Relaxed point defects in Al2ZnGeN4 (Pmn21)

Each is one defect in a periodic cell, named by the atoms that it adds and removes. Nearby atoms may have rearranged, and its site needn't be the most stable one. Unless it was free, the lattice is the bulk crystal's, which may come from another functional.

Ge in place of one Zn atom (Al16Ge9N32Zn7, charge +2), relaxed in r2SCAN:
64
Lattice="6.3178 5.4027 -5.0973 6.3178 -5.4027 -5.0973 -6.3178 5.4027 -5.0973" pbc="T T T"
N 6.321 4.526 -13.232
Al 4.739 3.608 -12.75
Al 7.903 3.607 -12.75
N 6.321 1.024 -10.882
N 4.608 3.547 -10.866
N 8.033 3.547 -10.867
N 1.667 8.951 -10.865
N 1.571 3.624 -10.821
N 3.149 0.879 -10.691
N 9.492 0.879 -10.691
N 3.163 6.278 -10.696
Al 1.573 1.767 -10.183
Al 4.731 1.793 -10.198
Al 7.911 1.793 -10.199
Ge 3.185 4.5 -10.169
Zn 6.321 4.495 -10.205
Al 1.616 7.216 -10.185
Zn 0.003 9.905 -10.189
N 3.167 -1.036 -8.318
N 9.474 -1.036 -8.317
N -1.477 1.841 -8.313
N 1.482 1.84 -8.313
N 4.838 1.839 -8.305
N 7.802 1.839 -8.305
N 3.162 4.369 -8.312
N 0.003 4.536 -8.286
N -1.489 7.245 -8.316
N 1.494 7.245 -8.316
N 6.32 4.532 -8.155
N 6.321 -0.876 -8.137
Al 4.746 -1.802 -7.688
Al 7.895 -1.802 -7.688
Zn 3.158 0.896 -7.653
Ge 6.32 0.924 -7.688
Zn 9.482 0.896 -7.653
Al 4.753 3.605 -7.651
Al 7.887 3.605 -7.651
Ge 0.002 6.375 -7.65
Ge 0.002 0.922 -7.631
Al -1.604 3.578 -7.647
Al 1.61 3.577 -7.647
Zn -3.161 6.306 -7.642
Zn 3.167 6.306 -7.642
N 6.32 -4.368 -5.772
N 0.003 1.029 -5.761
N 4.656 3.548 -5.768
N -1.665 3.57 -5.776
N 1.671 3.57 -5.776
N 4.752 -1.779 -5.725
N 6.32 0.911 -5.728
N 3.161 0.875 -5.598
Al 4.75 -3.636 -5.086
Ge 3.138 -0.903 -5.072
Ge 6.32 -0.894 -5.116
Al -1.571 1.806 -5.1
Al 1.577 1.805 -5.099
Al 4.707 1.814 -5.087
Ge -3.163 4.472 -5.101
Zn 0.003 4.498 -5.106
Ge 3.168 4.472 -5.1
N 3.161 -1.034 -3.215
N -1.484 1.847 -3.21
N 1.489 1.847 -3.21
Ge 0.003 0.927 -2.552

Ge in place of one Al atom (Al15Ge9N32Zn8, charge -1), loosely relaxed in r2SCAN:
64
Lattice="6.3178 5.4027 -5.0973 6.3178 -5.4027 -5.0973 -6.3178 5.4027 -5.0973" pbc="T T T"
N 6.312 4.554 -13.236
Al 7.902 3.631 -12.777
Al 4.746 3.614 -12.741
N 3.536 0.762 -10.902
N 6.404 1.052 -10.872
N 4.647 3.559 -10.859
N 8.004 3.575 -10.892
N 1.691 8.967 -10.875
N 1.663 3.482 -10.838
N 9.439 0.882 -10.682
N 3.131 6.24 -10.699
Al 4.836 1.807 -10.212
Al 7.921 1.832 -10.192
Ge 3.138 4.429 -10.181
Zn 0.012 4.47 -10.192
Zn 6.322 4.484 -10.204
Al 1.583 7.211 -10.207
Ge 1.595 1.52 -10.128
N 3.171 -1.007 -8.341
N 9.475 -1.035 -8.288
N 4.844 1.849 -8.319
N -1.488 1.853 -8.323
N 7.803 1.854 -8.31
N 3.154 4.384 -8.3
N -1.455 7.289 -8.347
N 1.49 7.271 -8.329
N 6.313 4.509 -8.174
N 6.324 -0.874 -8.132
N -0.004 4.565 -8.138
N 1.481 1.922 -8.021
Al 4.736 -1.794 -7.666
Al -1.574 3.614 -7.651
Al 7.895 3.613 -7.655
Al 7.891 -1.839 -7.637
Ge -0.014 0.949 -7.598
Zn 3.163 0.916 -7.645
Ge 6.325 0.93 -7.641
Zn 9.473 0.904 -7.644
Al 4.735 3.607 -7.645
Al 1.568 3.675 -7.571
Zn 3.157 6.329 -7.641
Ge 0.002 6.367 -7.643
N 6.05 -4.437 -5.896
N 4.635 -1.825 -5.781
N 6.323 1.028 -5.768
N -1.657 3.508 -5.782
N 4.63 3.56 -5.767
N -0.031 1.001 -5.724
N 1.668 3.613 -5.699
N 3.168 0.887 -5.58
Al 4.67 -3.581 -5.11
Ge 3.159 -0.914 -5.11
Al -1.613 1.778 -5.119
Al 1.566 1.818 -5.136
Al 4.746 1.815 -5.111
Ge -3.118 4.49 -5.134
Zn -0.024 4.521 -5.095
Ge 3.165 4.492 -5.066
Zn 6.327 4.536 -5.112
N -1.527 1.874 -3.269
N 3.157 -1.054 -3.249
N 1.463 1.823 -3.234
Ge -0.064 0.923 -2.606
Zn 3.182 0.907 -2.629

Al in place of one Zn atom (Al41Ge20N80Zn19, charge +1), relaxed in r2SCAN:
160
Lattice="12.6355 0 0 6.3178 -5.4027 -10.1945 6.3178 10.8053 -5.0973" pbc="T T T"
N 11.152 1.844 -13.41
N 14.12 1.844 -13.409
N 17.473 1.842 -13.396
N 20.434 1.842 -13.396
N 15.796 4.372 -13.412
N 22.111 4.372 -13.413
N 12.636 4.529 -13.242
N 18.953 4.535 -13.244
Zn 22.12 0.907 -12.75
Ge 12.636 0.932 -12.739
Zn 15.788 0.907 -12.749
Ge 18.954 0.929 -12.748
Al 11.057 3.602 -12.746
Al 14.214 3.602 -12.746
Al 17.378 3.609 -12.748
Al 20.528 3.609 -12.748
Ge 12.636 6.326 -12.736
Zn 15.796 6.305 -12.743
Ge 18.953 6.336 -12.738
Zn 22.108 6.305 -12.743
N 10.933 -1.847 -10.866
N 14.338 -1.847 -10.866
N 12.636 1.027 -10.861
N 10.957 3.557 -10.862
N 14.312 3.558 -10.861
N 17.287 3.551 -10.863
N 20.617 3.552 -10.863
N 12.636 6.432 -10.865
N 18.953 6.437 -10.863
N 7.895 -1.788 -10.821
N 17.376 -1.788 -10.821
N 18.953 0.926 -10.821
N 9.474 0.874 -10.693
N 15.796 0.873 -10.693
N 9.477 6.271 -10.694
N 15.795 6.271 -10.694
Al 7.895 -3.614 -10.195
Al 11.052 -3.604 -10.195
Al 14.221 -3.605 -10.195
Al 17.378 -3.615 -10.195
Ge 9.475 -0.918 -10.183
Zn 12.636 -0.91 -10.201
Ge 15.796 -0.918 -10.183
Al 18.953 -0.892 -10.226
Al 11.059 1.803 -10.195
Al 14.212 1.804 -10.195
Al 17.36 1.807 -10.192
Al 20.546 1.808 -10.192
Ge 9.475 4.469 -10.188
Zn 12.633 4.497 -10.192
Ge 15.796 4.47 -10.188
Zn 18.951 4.508 -10.192
Al 11.055 7.201 -10.2
Al 14.216 7.201 -10.2
Al 17.372 7.202 -10.196
Al 20.536 7.202 -10.196
N 7.799 -3.561 -8.319
N 11.15 -3.558 -8.314
N 14.12 -3.558 -8.315
N 17.472 -3.561 -8.318
N 9.474 -1.032 -8.316
N 15.796 -1.032 -8.315
N 6.317 -0.866 -8.287
N 7.804 1.847 -8.315
N 11.151 1.844 -8.311
N 14.119 1.844 -8.311
N 17.466 1.847 -8.315
N 9.475 4.371 -8.312
N 15.795 4.371 -8.312
N 17.467 7.248 -8.312
N 20.436 7.248 -8.313
N 11.15 7.251 -8.315
N 14.118 7.251 -8.316
N 12.635 -0.873 -8.148
N 12.634 4.534 -8.139
N 18.952 4.533 -8.141
Al 7.9 -1.81 -7.66
Al 17.37 -1.81 -7.66
Ge 6.317 0.942 -7.659
Al 7.896 9.006 -7.652
Al 17.375 9.006 -7.652
Al 11.06 -1.803 -7.647
Al 14.21 -1.803 -7.647
Zn 9.481 0.91 -7.644
Ge 12.635 0.93 -7.64
Zn 15.786 0.909 -7.643
Al 7.894 3.611 -7.644
Al 11.058 3.604 -7.647
Al 14.211 3.604 -7.648
Al 17.375 3.61 -7.644
Zn 9.475 6.312 -7.649
Ge 12.634 6.338 -7.642
Zn 15.79 6.312 -7.649
Ge 18.952 6.337 -7.64
Al 11.058 9.006 -7.646
Al 14.212 9.006 -7.647
N 4.655 -1.841 -5.783
N 7.982 -1.841 -5.783
N 10.958 -1.845 -5.766
N 14.315 -1.846 -5.766
N 6.318 1.013 -5.789
N 12.636 1.031 -5.762
N 7.992 3.558 -5.761
N 10.961 3.559 -5.76
N 14.31 3.558 -5.761
N 17.279 3.558 -5.761
N 6.318 6.435 -5.764
N 12.636 6.439 -5.76
N 7.993 8.963 -5.767
N 10.96 8.967 -5.76
N 14.312 8.966 -5.761
N 17.279 8.963 -5.767
N 9.478 0.871 -5.597
N 15.795 0.871 -5.597
N 9.478 6.274 -5.59
N 15.793 6.274 -5.591
Zn 6.319 -0.911 -5.089
Ge 9.473 -0.932 -5.1
Zn 12.638 -0.909 -5.103
Ge 15.8 -0.932 -5.1
Al 4.738 1.796 -5.108
Al 7.9 1.796 -5.108
Al 11.054 1.801 -5.098
Al 14.219 1.8 -5.098
Zn 6.317 4.501 -5.096
Ge 9.478 4.472 -5.091
Zn 12.636 4.499 -5.109
Ge 15.793 4.472 -5.091
Al 7.899 7.204 -5.1
Al 11.053 7.206 -5.098
Al 14.219 7.206 -5.098
Al 17.372 7.204 -5.1
Zn 6.318 9.894 -5.101
Ge 9.473 9.877 -5.095
Zn 12.637 9.908 -5.102
Ge 15.799 9.877 -5.095
N 3.161 -1.033 -3.223
N 9.473 -1.033 -3.224
N 4.837 1.844 -3.224
N 7.799 1.844 -3.225
N 11.151 1.848 -3.207
N 14.12 1.848 -3.207
N 9.481 4.369 -3.207
N 15.788 4.369 -3.207
N 6.317 -0.869 -3.046
N 12.635 -0.869 -3.049
N 6.317 4.529 -3.04
N 12.635 4.531 -3.039
Zn 3.165 0.902 -2.561
Zn 9.47 0.902 -2.561
Al 4.739 3.6 -2.558
Al 7.895 3.6 -2.558
Al 11.061 3.603 -2.561
Al 14.209 3.602 -2.561
Ge 6.318 0.933 -2.546
Ge 12.635 0.928 -2.545
N 6.319 1.043 -0.669
N 12.636 1.034 -0.668
N 3.153 0.883 -0.504
N 9.484 0.882 -0.504

Ge in place of one Al atom (Al39Ge21N80Zn20, charge +1), relaxed in r2SCAN:
160
Lattice="12.6355 0 0 6.3178 -5.4027 -10.1945 6.3178 10.8053 -5.0973" pbc="T T T"
N 11.152 1.844 -13.413
N 14.12 1.846 -13.411
N 17.468 1.848 -13.412
N 20.437 1.846 -13.412
N 15.79 4.378 -13.411
N 22.111 4.372 -13.412
N 12.634 4.53 -13.246
N 18.952 4.531 -13.243
Zn 22.112 0.91 -12.755
Ge 12.636 0.932 -12.74
Zn 15.794 0.904 -12.747
Ge 18.953 0.937 -12.743
Al 11.051 3.596 -12.745
Al 14.212 3.597 -12.739
Al 17.378 3.602 -12.743
Al 20.53 3.603 -12.744
Ge 12.613 6.318 -12.731
Zn 15.826 6.297 -12.721
Ge 18.958 6.331 -12.738
Zn 22.106 6.305 -12.743
N 7.988 -1.848 -10.863
N 10.957 -1.844 -10.865
N 14.312 -1.846 -10.863
N 17.28 -1.845 -10.862
N 12.634 1.032 -10.863
N 18.953 1.032 -10.864
N 10.959 3.558 -10.864
N 14.307 3.559 -10.86
N 17.276 3.558 -10.862
N 20.627 3.559 -10.862
N 12.641 6.438 -10.869
N 18.955 6.435 -10.864
N 9.471 0.867 -10.697
N 15.792 0.871 -10.693
N 9.48 6.275 -10.694
N 15.794 6.274 -10.692
Ge 7.902 -3.602 -10.196
Al 11.078 -3.588 -10.192
Al 14.22 -3.603 -10.199
Al 17.351 -3.591 -10.191
Ge 9.5 -0.917 -10.181
Zn 12.643 -0.9 -10.197
Ge 15.791 -0.929 -10.189
Zn 18.925 -0.881 -10.191
Al 11.055 1.802 -10.197
Al 14.215 1.8 -10.194
Al 17.368 1.802 -10.196
Al 20.531 1.805 -10.196
Ge 9.476 4.472 -10.19
Zn 12.631 4.494 -10.192
Ge 15.792 4.468 -10.187
Zn 18.951 4.498 -10.196
Al 11.054 7.205 -10.195
Al 14.221 7.202 -10.19
Al 17.375 7.202 -10.195
Al 20.537 7.201 -10.198
N 7.808 -3.559 -8.316
N 11.151 -3.557 -8.315
N 14.119 -3.559 -8.316
N 17.475 -3.556 -8.316
N 9.477 -1.036 -8.315
N 15.795 -1.034 -8.314
N 7.802 1.845 -8.313
N 11.148 1.844 -8.313
N 14.117 1.845 -8.31
N 17.468 1.845 -8.312
N 9.476 4.372 -8.315
N 15.793 4.372 -8.313
N 11.152 7.25 -8.314
N 14.117 7.248 -8.313
N 17.468 7.247 -8.314
N 20.435 7.247 -8.314
N 6.319 -0.871 -8.148
N 12.634 -0.872 -8.144
N 12.633 4.534 -8.144
N 18.952 4.532 -8.145
Zn 15.792 0.906 -7.651
Zn 9.475 6.309 -7.652
Zn 15.792 6.31 -7.65
Al 7.895 9.001 -7.654
Al 11.06 9.007 -7.653
Al 17.371 9.001 -7.651
Al 7.894 -1.774 -7.637
Al 11.063 -1.799 -7.642
Al 14.212 -1.801 -7.65
Al 17.374 -1.795 -7.645
Ge 6.317 0.938 -7.641
Zn 9.475 0.914 -7.646
Ge 12.633 0.932 -7.643
Al 7.894 3.606 -7.649
Al 11.056 3.605 -7.649
Al 14.21 3.605 -7.649
Al 17.375 3.605 -7.649
Ge 12.633 6.335 -7.64
Ge 18.952 6.333 -7.642
Al 14.211 9.005 -7.648
N 4.645 -1.844 -5.765
N 7.995 -1.85 -5.768
N 10.962 -1.846 -5.763
N 14.312 -1.846 -5.766
N 6.32 1.031 -5.766
N 12.637 1.032 -5.763
N 7.993 3.559 -5.765
N 10.961 3.559 -5.764
N 14.308 3.561 -5.763
N 17.278 3.56 -5.764
N 6.317 6.434 -5.766
N 12.633 6.439 -5.764
N 7.984 8.962 -5.766
N 10.957 8.972 -5.765
N 14.309 8.963 -5.764
N 17.277 8.961 -5.767
N 9.478 0.87 -5.596
N 15.797 0.871 -5.595
N 9.476 6.277 -5.598
N 15.793 6.275 -5.597
Zn 6.319 -0.905 -5.1
Ge 9.48 -0.931 -5.093
Zn 12.639 -0.908 -5.107
Ge 15.795 -0.932 -5.098
Al 4.739 1.802 -5.104
Al 7.901 1.802 -5.102
Al 11.053 1.802 -5.104
Al 14.221 1.802 -5.113
Zn 6.319 4.497 -5.099
Ge 9.476 4.473 -5.095
Zn 12.632 4.502 -5.102
Ge 15.795 4.473 -5.098
Al 7.897 7.194 -5.1
Al 11.052 7.203 -5.101
Al 14.216 7.203 -5.102
Al 17.37 7.198 -5.103
Ge 9.468 9.847 -5.085
Zn 6.306 9.863 -5.093
Zn 12.64 9.901 -5.098
Ge 15.793 9.871 -5.093
N 3.158 -1.032 -3.217
N 9.474 -1.032 -3.219
N 4.836 1.847 -3.217
N 7.803 1.845 -3.216
N 11.154 1.844 -3.211
N 14.125 1.844 -3.217
N 9.476 4.371 -3.218
N 15.793 4.372 -3.216
N 6.318 -0.87 -3.049
N 12.634 -0.871 -3.044
N 6.318 4.532 -3.046
N 12.635 4.534 -3.043
Zn 3.17 0.903 -2.596
Zn 9.473 0.904 -2.556
Ge 12.639 0.929 -2.58
Al 4.743 3.607 -2.558
Al 7.895 3.604 -2.553
Al 11.056 3.608 -2.554
Al 14.209 3.609 -2.584
Ge 6.32 0.931 -2.549
N 6.317 1.031 -0.671
N 12.645 1.03 -0.668
N 3.154 0.875 -0.508
N 9.483 0.869 -0.502

Al in place of one Ge atom (Al41Ge19N80Zn20, charge -1), relaxed in r2SCAN:
160
Lattice="12.6355 0 0 6.3178 -5.4027 -10.1945 6.3178 10.8053 -5.0973" pbc="T T T"
N 11.145 1.835 -13.407
N 14.127 1.834 -13.407
N 17.47 1.842 -13.411
N 20.438 1.841 -13.411
N 15.794 4.363 -13.41
N 22.113 4.363 -13.41
N 12.636 4.521 -13.23
N 18.953 4.531 -13.238
Al 11.084 3.614 -12.751
Al 14.189 3.613 -12.751
Ge 12.636 0.933 -12.74
Zn 15.795 0.902 -12.743
Ge 18.954 0.93 -12.74
Zn 22.112 0.903 -12.743
Al 17.373 3.603 -12.747
Al 20.535 3.603 -12.747
Al 12.637 6.33 -12.737
Zn 15.76 6.315 -12.75
Ge 18.955 6.336 -12.739
Zn 22.151 6.316 -12.75
N 7.994 -1.845 -10.864
N 10.959 -1.847 -10.858
N 14.312 -1.847 -10.859
N 17.278 -1.845 -10.864
N 12.636 1.029 -10.861
N 18.954 1.031 -10.863
N 10.957 3.552 -10.859
N 14.315 3.552 -10.86
N 17.28 3.557 -10.862
N 20.625 3.558 -10.862
N 12.637 6.437 -10.856
N 18.954 6.435 -10.86
N 9.475 0.871 -10.69
N 15.796 0.87 -10.69
N 9.476 6.273 -10.686
N 15.797 6.273 -10.686
Al 7.895 -3.603 -10.163
Al 11.05 -3.607 -10.192
Al 14.224 -3.607 -10.192
Al 17.379 -3.603 -10.163
Ge 9.473 -0.933 -10.185
Zn 12.636 -0.908 -10.197
Ge 15.799 -0.934 -10.185
Zn 18.954 -0.912 -10.191
Al 11.054 1.803 -10.198
Al 14.217 1.802 -10.199
Al 17.372 1.801 -10.196
Al 20.535 1.801 -10.197
Ge 9.48 4.472 -10.195
Zn 12.636 4.53 -10.224
Ge 15.792 4.472 -10.195
Zn 18.951 4.499 -10.197
Al 11.078 7.192 -10.21
Al 14.195 7.192 -10.21
Al 17.368 7.201 -10.198
Al 20.54 7.2 -10.198
N 7.803 -3.556 -8.311
N 11.152 -3.561 -8.31
N 14.122 -3.562 -8.31
N 17.471 -3.556 -8.312
N 9.478 -1.023 -8.309
N 15.793 -1.023 -8.309
N 7.799 1.846 -8.313
N 11.151 1.844 -8.312
N 14.118 1.845 -8.313
N 17.47 1.846 -8.312
N 9.475 4.369 -8.313
N 15.793 4.368 -8.313
N 17.469 7.25 -8.311
N 20.435 7.249 -8.312
N 11.146 7.25 -8.309
N 14.123 7.251 -8.309
N 6.318 -0.869 -8.142
N 12.635 -0.873 -8.143
N 12.634 4.531 -8.142
N 18.952 4.534 -8.141
Al 7.893 -1.83 -7.655
Al 17.379 -1.83 -7.655
Al 7.894 3.603 -7.65
Al 11.061 3.605 -7.652
Al 14.208 3.605 -7.652
Zn 9.476 6.31 -7.655
Ge 12.634 6.337 -7.65
Zn 15.79 6.31 -7.655
Al 11.054 -1.803 -7.648
Al 14.217 -1.803 -7.648
Ge 6.317 0.926 -7.641
Zn 9.473 0.905 -7.649
Ge 12.635 0.93 -7.643
Zn 15.793 0.905 -7.65
Al 17.375 3.603 -7.65
Ge 18.952 6.337 -7.64
Al 7.893 9.009 -7.645
Al 11.056 9.004 -7.648
Al 14.214 9.005 -7.648
Al 17.377 9.009 -7.645
N 4.642 -1.841 -5.761
N 7.997 -1.841 -5.762
N 10.963 -1.845 -5.763
N 14.311 -1.846 -5.764
N 6.318 1.034 -5.763
N 12.636 1.031 -5.767
N 7.992 3.558 -5.765
N 10.96 3.556 -5.765
N 14.31 3.556 -5.766
N 17.278 3.558 -5.765
N 6.318 6.434 -5.762
N 12.636 6.433 -5.766
N 7.993 8.96 -5.765
N 10.962 8.961 -5.763
N 14.311 8.961 -5.763
N 17.28 8.96 -5.764
N 9.478 0.873 -5.594
N 15.795 0.872 -5.595
N 9.476 6.272 -5.596
N 15.796 6.273 -5.596
Zn 6.32 -0.913 -5.106
Ge 9.476 -0.934 -5.094
Zn 12.638 -0.908 -5.1
Ge 15.798 -0.935 -5.094
Al 4.736 1.799 -5.1
Al 7.9 1.799 -5.1
Al 11.056 1.798 -5.1
Al 14.217 1.797 -5.1
Zn 6.317 4.498 -5.096
Ge 9.477 4.47 -5.094
Zn 12.635 4.497 -5.1
Ge 15.793 4.471 -5.094
Al 7.9 7.206 -5.095
Al 11.055 7.202 -5.103
Al 14.217 7.202 -5.103
Al 17.372 7.206 -5.095
Zn 6.32 9.911 -5.055
Ge 9.475 9.874 -5.089
Zn 12.636 9.901 -5.098
Ge 15.798 9.875 -5.089
N 3.157 -1.029 -3.216
N 9.478 -1.029 -3.215
N 4.834 1.845 -3.216
N 7.801 1.844 -3.216
N 11.153 1.845 -3.219
N 14.118 1.845 -3.22
N 9.476 4.366 -3.217
N 15.793 4.366 -3.217
N 6.317 -0.871 -3.045
N 12.635 -0.871 -3.05
N 6.317 4.527 -3.043
N 12.635 4.529 -3.046
Zn 3.155 0.907 -2.547
Ge 6.317 0.931 -2.543
Zn 9.48 0.908 -2.547
Ge 12.635 0.931 -2.537
Al 4.738 3.601 -2.547
Al 7.895 3.601 -2.547
Al 11.057 3.599 -2.548
Al 14.212 3.598 -2.548
N 6.319 1.034 -0.666
N 12.637 1.035 -0.672
N 3.159 0.87 -0.501
N 9.48 0.87 -0.501
